Relaxed structures from a DFT study of interstitial N at the coincidence interface of RuAl(110) with Ta-terminated WC-type TaN(0001)

They can include metastable forms and reference structures, such as a clean host or a free molecule. Learned potentials proposed many of the starting structures, and made any amorphous part.

A periodic cell (Al72N61Ru72Ta80), relaxed in r2SCAN with the first 64 atoms held:
285
Lattice="5.9655 8.4365 0 -11.931 8.4365 0 0.6049 -0.4314 24.0188" pbc="T T T"
Ru -0.198 3.877 0.05
Ru 2.674 3.873 0.046
Ru -9.371 7.977 0.029
Ru 2.785 8.096 0.05
Ru 5.657 8.091 0.046
Ru -6.388 12.195 0.029
Ru -3.021 3.96 0.136
Ru -6.536 7.944 0.085
Ru -0.039 8.178 0.136
Ru -3.553 12.163 0.085
Al -7.869 5.762 0.229
Al -4.887 9.981 0.229
Al 1.196 1.733 0.281
Al -4.742 5.963 0.293
Al 4.179 5.951 0.281
Al -1.648 6.105 0.28
Al -1.759 10.181 0.293
Al 1.334 10.323 0.28
Al -1.744 1.773 0.514
Al 1.239 5.992 0.514
Al -7.832 10.123 0.498
Al -4.849 14.341 0.498
N -7.121 5.087 20.329
N -4.138 9.305 20.329
N 0.288 2.91 20.411
N 2.993 4.179 20.408
N -2.124 4.574 20.388
N 0.577 5.854 20.417
N -4.454 6.329 20.361
N -9.497 6.762 20.38
N 3.271 7.128 20.411
N -1.829 7.568 20.38
N -6.803 8.029 20.374
N 5.976 8.397 20.408
N 0.858 8.792 20.388
N -9.223 9.69 20.395
N 3.56 10.072 20.417
N -1.472 10.547 20.361
N -6.514 10.981 20.38
N 1.154 11.786 20.38
N -3.82 12.247 20.374
N -6.24 13.908 20.395
Ta -5.48 4.962 21.841
Ta -7.744 6.663 21.811
Ta -5.074 7.925 21.828
Ta -2.498 9.18 21.841
Ta -4.761 10.881 21.811
Ta -2.091 12.143 21.828
Ta -0.699 1.495 21.908
Ta 2.005 2.802 21.868
Ta -3.192 3.158 21.86
Ta -0.463 4.375 21.855
Ta 2.284 5.713 21.908
Ta -2.798 6.119 21.855
Ta 4.987 7.02 21.868
Ta -0.21 7.376 21.86
Ta -10.173 8.265 21.854
Ta 2.52 8.593 21.855
Ta -7.499 9.578 21.879
Ta 0.185 10.337 21.855
Ta -7.19 12.484 21.854
Ta -4.517 13.796 21.879
Ru -2.602 7.623 24.012
Ru 0.381 11.841 24.012
Al -4.747 3.877 2.284
Ru -6.289 5.928 2.278
Ru -3.247 5.968 2.316
Al -10.763 8.012 2.33
Al -4.781 8.018 2.264
Al -1.763 8.095 2.285
Ru -6.267 10.111 2.334
Ru -3.305 10.146 2.279
Ru -0.267 10.186 2.316
Al -7.777 12.231 2.328
Al -1.802 12.236 2.262
Ru -3.286 14.33 2.334
Ru -0.249 1.732 2.407
Al -1.724 3.857 2.385
Al 1.206 3.874 2.35
Ru -0.293 5.984 2.381
Ru 2.735 5.951 2.408
Al -7.824 8.025 2.356
Al 1.258 8.075 2.388
Al 4.188 8.092 2.353
Ru -9.312 10.158 2.386
Ru 2.689 10.201 2.381
Al -4.84 12.243 2.358
Ru -6.331 14.375 2.387
Ru -3.283 3.842 4.438
Al -7.761 5.924 4.444
Al -4.782 5.934 4.423
Ru -9.274 8.035 4.428
Ru -6.263 8.03 4.403
Ru -3.283 8.043 4.405
Ru -0.298 8.059 4.445
Al -4.776 10.141 4.444
Al -1.799 10.151 4.428
Ru -3.281 12.246 4.407
Ru -6.289 12.254 4.431
Ru -0.307 12.262 4.401
Al -1.786 1.737 4.504
Al 1.185 1.73 4.528
Ru -0.295 3.85 4.47
Ru 2.686 3.834 4.45
Al 4.165 5.948 4.535
Al -1.794 5.95 4.495
Al 1.199 5.954 4.505
Ru 2.685 8.068 4.476
Ru 5.664 8.051 4.455
Al -7.761 10.14 4.457
Al 1.183 10.17 4.492
Al -4.78 14.358 4.457
Al -4.797 3.812 6.521
Ru -6.283 5.917 6.547
Al -7.767 8.034 6.475
Al -4.789 8.028 6.516
Al -1.802 8.026 6.542
Al -10.737 8.056 6.545
Al -1.806 12.244 6.519
Al -7.758 12.276 6.549
Al -4.781 12.251 6.485
Ru -0.307 1.737 6.605
Al -1.804 3.837 6.578
Al 1.197 3.838 6.55
Ru -3.31 5.924 6.574
Ru -0.299 5.94 6.611
Ru 2.67 5.956 6.616
Al 1.176 8.053 6.597
Al 4.169 8.058 6.566
Ru -6.273 10.144 6.559
Ru -3.3 10.128 6.552
Ru -0.324 10.135 6.583
Ru -9.23 10.162 6.574
Ru 2.671 10.164 6.607
Ru -6.25 14.381 6.578
Ru -3.292 14.359 6.557
Al 1.252 1.726 8.65
Ru -9.2 8.035 8.62
Ru -6.346 8.036 8.607
Al -1.875 10.114 8.647
Ru -3.355 12.244 8.62
Ru -6.225 12.258 8.625
Al -1.789 1.718 8.707
Ru -3.347 3.81 8.695
Ru -0.278 3.848 8.695
Ru 2.671 3.86 8.666
Al -7.781 5.883 8.663
Al -4.865 5.904 8.652
Al -1.828 5.888 8.703
Al 4.23 5.95 8.658
Ru -3.314 7.985 8.657
Ru -0.349 8.022 8.735
Ru 2.694 8.063 8.72
Ru 5.669 8.069 8.664
Al -4.799 10.11 8.669
Al 1.155 10.102 8.734
Al -7.751 10.19 8.684
Ru -0.32 12.201 8.65
Al -4.761 14.396 8.684
Al 1.193 5.974 8.763
Al -4.881 8.015 10.5
Al -10.692 8.063 10.527
Al -1.875 12.215 10.503
Al -7.73 12.302 10.53
Al -1.802 3.618 10.582
Al -7.759 8.049 10.737
Al 1.173 8.027 10.732
Al 4.298 8.185 10.748
Al -4.778 12.271 10.738
Al -4.919 3.627 10.76
Al 1.293 3.982 10.758
Al -1.947 7.902 10.772
Ru -0.041 1.807 10.903
Ru -3.592 5.832 10.929
Ru 2.913 6.048 10.902
Ru -0.577 10.043 10.93
Ru -6.399 5.856 10.964
Ru -0.321 5.927 11.002
Ru -3.42 10.072 10.987
Ru 2.676 10.087 11.023
Ru -9.162 10.182 10.986
Ru -6.282 10.192 10.977
Ru -6.184 14.402 10.985
Ru -3.294 14.397 10.973
N -2.006 4.795 12.013
Ta -5.105 7.905 13.143
Ta -2.116 12.119 13.144
Ta -0.784 1.469 13.214
Ta 1.941 2.702 13.211
Ta -3.062 3.303 13.195
Ta -5.357 4.995 13.216
Ta 2.192 5.696 13.213
Ta -7.782 6.584 13.181
Ta 4.911 6.917 13.208
Ta -0.1 7.499 13.221
Ta -10.243 8.257 13.151
Ta 2.581 8.657 13.2
Ta -2.366 9.209 13.224
Ta -7.541 9.562 13.174
Ta 0.308 10.451 13.206
Ta -4.804 10.809 13.181
Ta -7.257 12.474 13.153
Ta -4.558 13.784 13.173
Ta -0.388 4.432 13.267
Ta -2.669 6.256 13.277
N -7.097 5.086 14.642
N -6.829 8.019 14.637
N -4.121 9.307 14.648
N -9.25 9.671 14.647
N -6.546 10.943 14.639
N -3.845 12.237 14.634
N -6.27 13.89 14.646
N -3.562 15.159 14.636
N 0.275 2.884 14.694
N -4.714 3.397 14.692
N 2.972 4.173 14.655
N -2.051 4.637 14.725
N 0.564 5.869 14.698
N -4.407 6.35 14.666
N 3.251 7.104 14.68
N -1.742 7.625 14.728
N 5.954 8.391 14.657
N 0.919 8.854 14.69
N 3.545 10.099 14.679
N -1.424 10.568 14.658
Ta -0.701 1.505 16.1
Ta 1.988 2.778 16.092
Ta -3.063 3.219 16.104
Ta -0.388 4.464 16.124
Ta -5.433 4.93 16.084
Ta 2.284 5.724 16.102
Ta -2.755 6.192 16.117
Ta -7.83 6.613 16.062
Ta 4.968 6.997 16.088
Ta -0.08 7.44 16.108
Ta -5.138 7.887 16.056
Ta -10.237 8.268 16.064
Ta 2.589 8.686 16.1
Ta -2.455 9.153 16.091
Ta -7.542 9.548 16.069
Ta 0.229 10.409 16.093
Ta -4.849 10.833 16.064
Ta -2.154 12.105 16.054
Ta -7.255 12.487 16.064
Ta -4.559 13.767 16.067
N 0.3 2.91 17.549
N -4.757 3.364 17.531
N 2.991 4.188 17.535
N -2.08 4.614 17.548
N -7.136 5.065 17.502
N -4.456 6.333 17.52
N -9.53 6.74 17.51
N 3.281 7.132 17.541
N -1.774 7.586 17.54
N -6.835 8.02 17.505
N 5.972 8.406 17.533
N 0.904 8.836 17.538
N -4.155 9.285 17.505
N -9.232 9.678 17.523
N 3.584 10.088 17.544
N -1.469 10.553 17.515
N -6.548 10.958 17.511
N -3.851 12.239 17.504
N -6.25 13.898 17.521
N 0.604 5.873 17.551
Ta -7.829 6.617 18.939
Ta -5.143 7.883 18.943
Ta -4.846 10.836 18.94
Ta -2.16 12.102 18.942
Ta -0.699 1.506 18.998
Ta 1.995 2.782 18.978
Ta -3.087 3.195 18.979
Ta -0.402 4.461 18.989
Ta -5.45 4.921 18.954
Ta 2.285 5.725 18.998
Ta -2.778 6.164 18.973
Ta 4.977 7.001 18.976
Ta -0.103 7.415 18.981
Ta -10.226 8.284 18.964
Ta 2.58 8.679 18.983
Ta -2.466 9.14 18.956
Ta -7.532 9.563 18.968
Ta 0.205 10.383 18.966
Ta -7.243 12.503 18.965
Ta -4.549 13.782 18.967

A periodic cell (Al72N61Ru72Ta80), relaxed in r2SCAN with the first 64 atoms held:
285
Lattice="5.9655 8.4365 0 -11.931 8.4365 0 0.6049 -0.4314 24.0188" pbc="T T T"
Ru -0.198 3.877 0.05
Ru 2.674 3.873 0.046
Ru -9.371 7.977 0.029
Ru 2.785 8.096 0.05
Ru 5.657 8.091 0.046
Ru -6.388 12.195 0.029
Ru -3.021 3.96 0.136
Ru -6.536 7.944 0.085
Ru -0.039 8.178 0.136
Ru -3.553 12.163 0.085
Al -7.869 5.762 0.229
Al -4.887 9.981 0.229
Al 1.196 1.733 0.281
Al -4.742 5.963 0.293
Al 4.179 5.951 0.281
Al -1.648 6.105 0.28
Al -1.759 10.181 0.293
Al 1.334 10.323 0.28
Al -1.744 1.773 0.514
Al 1.239 5.992 0.514
Al -7.832 10.123 0.498
Al -4.849 14.341 0.498
N -7.121 5.087 20.329
N -4.138 9.305 20.329
N 0.288 2.91 20.411
N 2.993 4.179 20.408
N -2.124 4.574 20.388
N 0.577 5.854 20.417
N -4.454 6.329 20.361
N -9.497 6.762 20.38
N 3.271 7.128 20.411
N -1.829 7.568 20.38
N -6.803 8.029 20.374
N 5.976 8.397 20.408
N 0.858 8.792 20.388
N -9.223 9.69 20.395
N 3.56 10.072 20.417
N -1.472 10.547 20.361
N -6.514 10.981 20.38
N 1.154 11.786 20.38
N -3.82 12.247 20.374
N -6.24 13.908 20.395
Ta -5.48 4.962 21.841
Ta -7.744 6.663 21.811
Ta -5.074 7.925 21.828
Ta -2.498 9.18 21.841
Ta -4.761 10.881 21.811
Ta -2.091 12.143 21.828
Ta -0.699 1.495 21.908
Ta 2.005 2.802 21.868
Ta -3.192 3.158 21.86
Ta -0.463 4.375 21.855
Ta 2.284 5.713 21.908
Ta -2.798 6.119 21.855
Ta 4.987 7.02 21.868
Ta -0.21 7.376 21.86
Ta -10.173 8.265 21.854
Ta 2.52 8.593 21.855
Ta -7.499 9.578 21.879
Ta 0.185 10.337 21.855
Ta -7.19 12.484 21.854
Ta -4.517 13.796 21.879
Ru -2.602 7.623 24.012
Ru 0.381 11.841 24.012
Al -4.743 3.884 2.288
Ru -6.286 5.934 2.279
Ru -3.246 5.976 2.317
Al -10.76 8.02 2.328
Al -4.778 8.025 2.264
Al -1.759 8.102 2.286
Al 4.184 8.1 2.349
Ru -6.266 10.119 2.333
Ru -3.301 10.153 2.28
Ru -0.263 10.194 2.319
Al -7.778 12.238 2.33
Al -1.797 12.243 2.268
Ru -3.285 14.336 2.334
Ru -0.25 1.743 2.406
Al -1.726 3.866 2.39
Al 1.205 3.882 2.354
Ru -0.292 5.992 2.383
Ru 2.735 5.961 2.409
Al -7.823 8.032 2.356
Al 1.258 8.084 2.388
Ru -9.312 10.167 2.386
Ru 2.69 10.211 2.384
Al -4.839 12.25 2.36
Ru -6.331 14.384 2.387
Al -7.757 5.937 4.442
Al -4.774 5.95 4.427
Ru -9.272 8.049 4.426
Ru -6.259 8.043 4.401
Ru -3.276 8.059 4.406
Ru -0.294 8.077 4.449
Ru 5.658 8.066 4.446
Al -4.772 10.155 4.442
Al -1.79 10.168 4.433
Ru -6.288 12.266 4.431
Ru -3.278 12.261 4.41
Ru -0.296 12.278 4.411
Al 1.178 1.744 4.528
Al -1.786 1.754 4.508
Ru 2.683 3.848 4.455
Ru -3.279 3.858 4.453
Ru -0.296 3.866 4.478
Al -1.79 5.967 4.499
Al 1.199 5.971 4.509
Al 4.164 5.961 4.536
Ru 2.686 8.084 4.477
Al -7.762 10.154 4.455
Al 1.192 10.186 4.503
Al -4.783 14.372 4.455
Ru -6.275 5.934 6.545
Al -4.777 8.048 6.513
Al -10.759 8.074 6.518
Al -7.759 8.051 6.467
Al -1.794 8.054 6.545
Al -4.786 12.268 6.491
Al -1.794 12.265 6.53
Ru -3.294 14.374 6.549
Ru -0.312 1.76 6.615
Al -4.781 3.833 6.556
Al -1.8 3.862 6.602
Al 1.187 3.863 6.563
Ru -3.296 5.945 6.583
Ru -0.298 5.969 6.621
Ru 2.671 5.977 6.618
Al 1.184 8.081 6.6
Al 4.17 8.077 6.56
Ru -9.24 10.184 6.567
Ru -6.271 10.161 6.55
Ru -3.294 10.155 6.55
Ru -0.31 10.168 6.594
Ru 2.686 10.187 6.624
Al -7.753 12.294 6.55
Ru -6.252 14.393 6.58
Al -7.791 5.914 8.647
Al -4.845 5.931 8.64
Ru -9.242 8.059 8.563
Ru -6.33 8.051 8.597
Al -1.866 10.148 8.647
Ru -6.225 12.271 8.638
Ru -3.351 12.264 8.623
Al 1.244 1.769 8.657
Ru -3.314 3.845 8.744
Ru -0.279 3.883 8.722
Ru 2.677 3.891 8.665
Al -1.808 5.93 8.744
Al 4.235 5.975 8.658
Ru -3.291 8.014 8.662
Ru -0.331 8.064 8.738
Ru 2.706 8.099 8.722
Ru 5.659 8.103 8.66
Al -4.791 10.125 8.663
Al -7.76 10.205 8.654
Al 1.175 10.152 8.748
Ru -0.311 12.245 8.688
Al -4.771 14.41 8.679
Al -1.776 1.787 8.761
Al 1.204 6.007 8.76
Al -4.86 8.021 10.504
Al -10.709 8.109 10.518
Al -1.881 12.234 10.516
Al -7.728 12.339 10.528
Al -7.93 8.08 10.602
Al -1.776 3.875 10.743
Al 1.204 8.095 10.74
Al -4.786 12.263 10.742
Al -4.89 3.667 10.789
Al 1.316 4.016 10.766
Al -1.903 7.877 10.78
Al 4.309 8.229 10.767
Ru -0.053 1.868 10.912
Ru -3.567 5.866 10.935
Ru 2.931 6.093 10.916
Ru -0.584 10.068 10.931
Ru -6.311 10.227 10.922
Ru -6.42 5.876 10.966
Ru -0.238 5.957 11.037
Ru -3.423 10.06 10.999
Ru -9.164 10.232 10.962
Ru 2.744 10.176 11.043
Ru -6.17 14.43 10.983
Ru -3.305 14.393 10.952
N -6.617 7.97 11.963
Ta -10.253 8.253 13.149
Ta -2.119 12.132 13.145
Ta -7.261 12.454 13.144
Ta -0.802 1.465 13.211
Ta 1.925 2.687 13.201
Ta -3.086 3.262 13.212
Ta -0.409 4.421 13.208
Ta -5.354 4.947 13.227
Ta 2.182 5.679 13.211
Ta -2.654 6.216 13.205
Ta -7.777 6.615 13.197
Ta 4.903 6.904 13.204
Ta -0.096 7.479 13.213
Ta -5.027 7.88 13.212
Ta 2.574 8.64 13.205
Ta -2.352 9.186 13.223
Ta -7.532 9.526 13.193
Ta 0.302 10.44 13.208
Ta -4.8 10.818 13.181
Ta -4.554 13.781 13.17
N 2.967 4.163 14.648
N -7.106 5.085 14.648
N 5.949 8.384 14.649
N -9.242 9.667 14.642
N -6.549 10.931 14.633
N -3.849 12.23 14.632
N -6.27 13.883 14.643
N -3.558 15.152 14.634
N 0.265 2.879 14.678
N -4.731 3.39 14.71
N -2.06 4.623 14.697
N 0.563 5.866 14.687
N -4.405 6.334 14.672
N 3.246 7.098 14.679
N -1.737 7.607 14.714
N -6.828 8.011 14.675
N 0.921 8.845 14.694
N -4.114 9.293 14.664
N 3.543 10.085 14.685
N -1.425 10.559 14.656
Ta -0.702 1.499 16.098
Ta 1.985 2.772 16.086
Ta -3.066 3.214 16.103
Ta -0.393 4.458 16.102
Ta -5.439 4.926 16.089
Ta 2.282 5.716 16.098
Ta -2.752 6.179 16.098
Ta -7.834 6.606 16.072
Ta 4.967 6.99 16.085
Ta -0.081 7.432 16.104
Ta -5.134 7.878 16.079
Ta -10.238 8.263 16.06
Ta 2.588 8.678 16.101
Ta -2.452 9.144 16.09
Ta -7.543 9.545 16.077
Ta 0.226 10.401 16.095
Ta -4.849 10.824 16.064
Ta -2.158 12.099 16.054
Ta -7.257 12.48 16.06
Ta -4.562 13.762 16.067
N 0.298 2.908 17.541
N 2.989 4.183 17.532
N -2.079 4.61 17.539
N -7.138 5.059 17.507
N 0.601 5.865 17.544
N -4.451 6.325 17.522
N 3.28 7.127 17.541
N -1.774 7.578 17.533
N -6.837 8.017 17.514
N 5.972 8.401 17.531
N 0.903 8.831 17.538
N -4.152 9.281 17.51
N -9.234 9.675 17.523
N 3.583 10.084 17.543
N -1.47 10.548 17.515
N -6.548 10.956 17.512
N 1.207 11.796 17.532
N -3.853 12.235 17.504
N -6.252 13.893 17.519
N -3.568 15.173 17.511
Ta -7.83 6.615 18.942
Ta -5.142 7.881 18.948
Ta -4.847 10.835 18.941
Ta -2.161 12.099 18.942
Ta -0.699 1.504 18.996
Ta 1.993 2.78 18.976
Ta -3.086 3.193 18.978
Ta -0.403 4.458 18.983
Ta -5.449 4.918 18.956
Ta 2.284 5.723 18.996
Ta -2.777 6.161 18.969
Ta 4.976 6.999 18.975
Ta -0.103 7.412 18.978
Ta -10.228 8.282 18.963
Ta 2.58 8.677 18.983
Ta -2.466 9.137 18.955
Ta -7.533 9.562 18.971
Ta 0.205 10.38 18.967
Ta -7.244 12.501 18.963
Ta -4.551 13.78 18.967

A periodic cell (Al72N61Ru72Ta80), relaxed in r2SCAN with the first 64 atoms held:
285
Lattice="5.9655 8.4365 0 -11.931 8.4365 0 0.6049 -0.4314 24.0188" pbc="T T T"
Ru -0.198 3.877 0.05
Ru 2.674 3.873 0.046
Ru -9.371 7.977 0.029
Ru 2.785 8.096 0.05
Ru 5.657 8.091 0.046
Ru -6.388 12.195 0.029
Ru -3.021 3.96 0.136
Ru -6.536 7.944 0.085
Ru -0.039 8.178 0.136
Ru -3.553 12.163 0.085
Al -7.869 5.762 0.229
Al -4.887 9.981 0.229
Al 1.196 1.733 0.281
Al -4.742 5.963 0.293
Al 4.179 5.951 0.281
Al -1.648 6.105 0.28
Al -1.759 10.181 0.293
Al 1.334 10.323 0.28
Al -1.744 1.773 0.514
Al 1.239 5.992 0.514
Al -7.832 10.123 0.498
Al -4.849 14.341 0.498
N -7.121 5.087 20.329
N -4.138 9.305 20.329
N 0.288 2.91 20.411
N 2.993 4.179 20.408
N -2.124 4.574 20.388
N 0.577 5.854 20.417
N -4.454 6.329 20.361
N -9.497 6.762 20.38
N 3.271 7.128 20.411
N -1.829 7.568 20.38
N -6.803 8.029 20.374
N 5.976 8.397 20.408
N 0.858 8.792 20.388
N -9.223 9.69 20.395
N 3.56 10.072 20.417
N -1.472 10.547 20.361
N -6.514 10.981 20.38
N 1.154 11.786 20.38
N -3.82 12.247 20.374
N -6.24 13.908 20.395
Ta -5.48 4.962 21.841
Ta -7.744 6.663 21.811
Ta -5.074 7.925 21.828
Ta -2.498 9.18 21.841
Ta -4.761 10.881 21.811
Ta -2.091 12.143 21.828
Ta -0.699 1.495 21.908
Ta 2.005 2.802 21.868
Ta -3.192 3.158 21.86
Ta -0.463 4.375 21.855
Ta 2.284 5.713 21.908
Ta -2.798 6.119 21.855
Ta 4.987 7.02 21.868
Ta -0.21 7.376 21.86
Ta -10.173 8.265 21.854
Ta 2.52 8.593 21.855
Ta -7.499 9.578 21.879
Ta 0.185 10.337 21.855
Ta -7.19 12.484 21.854
Ta -4.517 13.796 21.879
Ru -2.602 7.623 24.012
Ru 0.381 11.841 24.012
Al -4.748 3.877 2.287
Ru -6.289 5.928 2.281
Ru -3.249 5.968 2.318
Al -10.762 8.012 2.333
Al -4.783 8.018 2.268
Al -1.765 8.095 2.287
Ru -6.269 10.111 2.334
Ru -3.306 10.146 2.279
Ru -0.267 10.186 2.318
Al -7.779 12.231 2.333
Al -1.8 12.237 2.267
Ru -3.287 14.328 2.335
Ru -0.25 1.733 2.407
Al -1.727 3.857 2.388
Al 1.203 3.874 2.354
Ru -0.295 5.984 2.382
Ru 2.733 5.952 2.408
Al -7.825 8.025 2.359
Al 1.256 8.076 2.388
Al 4.186 8.093 2.354
Ru -9.315 10.158 2.386
Ru 2.687 10.202 2.382
Al -4.842 12.243 2.359
Ru -6.332 14.375 2.388
Ru -3.284 3.843 4.448
Al -7.762 5.921 4.447
Al -4.781 5.935 4.43
Ru -9.274 8.032 4.434
Ru -6.267 8.027 4.41
Ru -3.285 8.043 4.409
Ru -0.301 8.062 4.447
Al -4.779 10.14 4.442
Al -1.799 10.153 4.428
Ru -3.283 12.245 4.409
Ru -6.291 12.251 4.435
Ru -0.302 12.262 4.409
Al -1.79 1.736 4.503
Al 1.176 1.728 4.528
Ru -0.302 3.85 4.475
Ru 2.68 3.833 4.456
Al 4.162 5.946 4.534
Al -1.796 5.952 4.498
Al 1.192 5.954 4.505
Ru 5.662 8.049 4.457
Ru 2.681 8.068 4.476
Al -7.764 10.139 4.453
Al 1.188 10.171 4.498
Al -4.784 14.357 4.458
Al -4.783 3.816 6.547
Al -7.773 8.029 6.493
Al -4.789 8.03 6.524
Al -1.802 8.035 6.545
Ru -3.302 10.135 6.548
Al -4.793 12.248 6.497
Al -1.804 12.249 6.524
Ru -0.322 1.733 6.608
Al -1.81 3.841 6.594
Al 1.179 3.839 6.558
Ru -6.282 5.92 6.552
Ru -3.302 5.928 6.585
Ru -0.308 5.947 6.618
Ru 2.661 5.955 6.611
Al -10.74 8.053 6.552
Al 1.17 8.059 6.594
Al 4.164 8.054 6.558
Ru -6.277 10.139 6.553
Ru -0.32 10.147 6.581
Ru -9.24 10.165 6.564
Ru 2.679 10.166 6.618
Al -7.759 12.275 6.554
Ru -6.256 14.376 6.579
Ru -3.298 14.354 6.559
Al 1.235 1.717 8.628
Al -4.855 5.903 8.643
Al 4.212 5.961 8.649
Ru -9.218 8.031 8.637
Ru -6.337 8.032 8.627
Al -1.876 10.127 8.639
Al -7.762 10.182 8.647
Ru -3.357 12.246 8.622
Ru -3.319 3.817 8.74
Ru -0.291 3.851 8.708
Ru 2.659 3.86 8.663
Al -7.784 5.887 8.665
Al -1.817 5.907 8.741
Al 1.185 5.988 8.749
Ru -3.306 7.995 8.665
Ru -0.347 8.046 8.736
Ru 2.689 8.087 8.709
Ru 5.644 8.067 8.662
Al -4.807 10.111 8.665
Al 1.163 10.129 8.74
Ru -0.317 12.21 8.665
Ru -6.247 12.253 8.657
Al -4.774 14.386 8.68
Al -1.78 1.758 8.758
Al -10.744 8.003 10.529
Al -4.858 7.981 10.514
Al -1.881 12.209 10.507
Al -7.782 12.393 10.52
Al -1.768 3.839 10.739
Al 1.259 3.998 10.739
Al -7.752 7.991 10.74
Al 1.184 8.086 10.732
Al -4.766 12.264 10.736
Al -4.902 3.635 10.786
Al -1.932 7.864 10.781
Al 4.283 8.194 10.751
Ru -0.04 1.8 10.894
Ru -3.561 5.821 10.924
Ru 2.87 6.088 10.895
Ru -0.598 10.046 10.93
Ru -9.227 10.082 10.877
Ru -6.393 5.821 10.986
Ru -0.27 5.952 11.034
Ru -3.44 10.072 10.976
Ru -6.301 10.16 10.966
Ru 2.739 10.154 11.041
Ru -6.199 14.373 11.021
Ru -3.299 14.379 10.975
N -7.981 11.144 12.011
Ta -2.124 12.098 13.148
Ta -0.805 1.483 13.202
Ta 1.919 2.722 13.184
Ta -3.088 3.268 13.21
Ta -0.405 4.424 13.203
Ta -5.353 4.961 13.222
Ta 2.197 5.7 13.211
Ta -2.686 6.219 13.202
Ta -7.782 6.565 13.191
Ta 4.917 6.966 13.22
Ta -0.11 7.479 13.207
Ta -5.139 7.885 13.152
Ta -10.238 8.259 13.152
Ta 2.567 8.647 13.204
Ta -2.374 9.187 13.219
Ta -7.532 9.465 13.213
Ta 0.3 10.435 13.207
Ta -4.772 10.787 13.192
Ta -7.189 12.579 13.181
Ta -4.537 13.787 13.186
N 2.987 4.177 14.643
N -9.244 9.671 14.642
N -6.536 10.952 14.635
N -3.84 12.229 14.642
N -3.558 15.16 14.644
N 0.291 2.883 14.663
N -4.73 3.386 14.71
N -2.062 4.628 14.69
N -7.103 5.071 14.654
N 0.562 5.87 14.678
N -4.411 6.334 14.657
N 3.253 7.111 14.684
N -1.749 7.606 14.706
N -6.823 7.996 14.667
N 5.959 8.404 14.653
N 0.917 8.847 14.693
N -4.122 9.29 14.652
N 3.544 10.091 14.683
N -1.427 10.551 14.659
N -6.251 13.916 14.682
Ta -0.697 1.508 16.095
Ta 1.992 2.78 16.08
Ta -3.064 3.217 16.101
Ta -0.39 4.463 16.097
Ta -5.438 4.922 16.088
Ta 2.284 5.725 16.096
Ta -2.756 6.181 16.092
Ta -7.83 6.606 16.073
Ta 4.973 7.004 16.096
Ta -0.083 7.434 16.1
Ta -5.136 7.876 16.062
Ta -10.234 8.271 16.065
Ta 2.588 8.683 16.101
Ta -2.455 9.141 16.087
Ta -7.538 9.549 16.076
Ta 0.226 10.399 16.095
Ta -4.847 10.826 16.067
Ta -2.155 12.095 16.058
Ta -7.247 12.491 16.073
Ta -4.554 13.77 16.078
N 0.303 2.913 17.537
N 2.99 4.187 17.529
N -2.077 4.613 17.536
N -7.137 5.059 17.507
N 0.602 5.868 17.54
N -4.452 6.328 17.516
N -9.53 6.741 17.515
N 3.281 7.131 17.542
N -1.775 7.577 17.531
N -6.834 8.017 17.511
N 5.974 8.41 17.534
N 0.903 8.831 17.538
N -4.154 9.278 17.506
N -9.231 9.682 17.519
N 3.586 10.088 17.542
N -1.47 10.546 17.516
N -6.546 10.957 17.511
N 1.208 11.796 17.532
N -3.851 12.235 17.509
N -6.247 13.901 17.527
Ta -7.829 6.616 18.943
Ta -5.142 7.881 18.945
Ta -4.846 10.834 18.941
Ta -2.16 12.099 18.944
Ta -0.698 1.508 18.995
Ta 1.995 2.783 18.974
Ta -3.086 3.194 18.977
Ta -0.402 4.46 18.981
Ta -5.449 4.918 18.955
Ta 2.284 5.725 18.996
Ta -2.777 6.162 18.966
Ta 4.977 7.002 18.979
Ta -0.103 7.412 18.977
Ta -10.226 8.285 18.965
Ta 2.58 8.679 18.983
Ta -2.466 9.136 18.954
Ta -7.532 9.563 18.97
Ta 0.205 10.38 18.967
Ta -7.243 12.503 18.966
Ta -4.549 13.781 18.971
